Relaxed crystal structures

Sr3SnO (Pm-3m), relaxed in HSEsol:
{"group": "Pm-3m", "cell": {"a": 5.089}, "sites": [["Sr", "3c", 0, 0.5, 0.5], ["Sn", "1a", 0, 0, 0], ["O", "1b", 0.5, 0.5, 0.5]]}
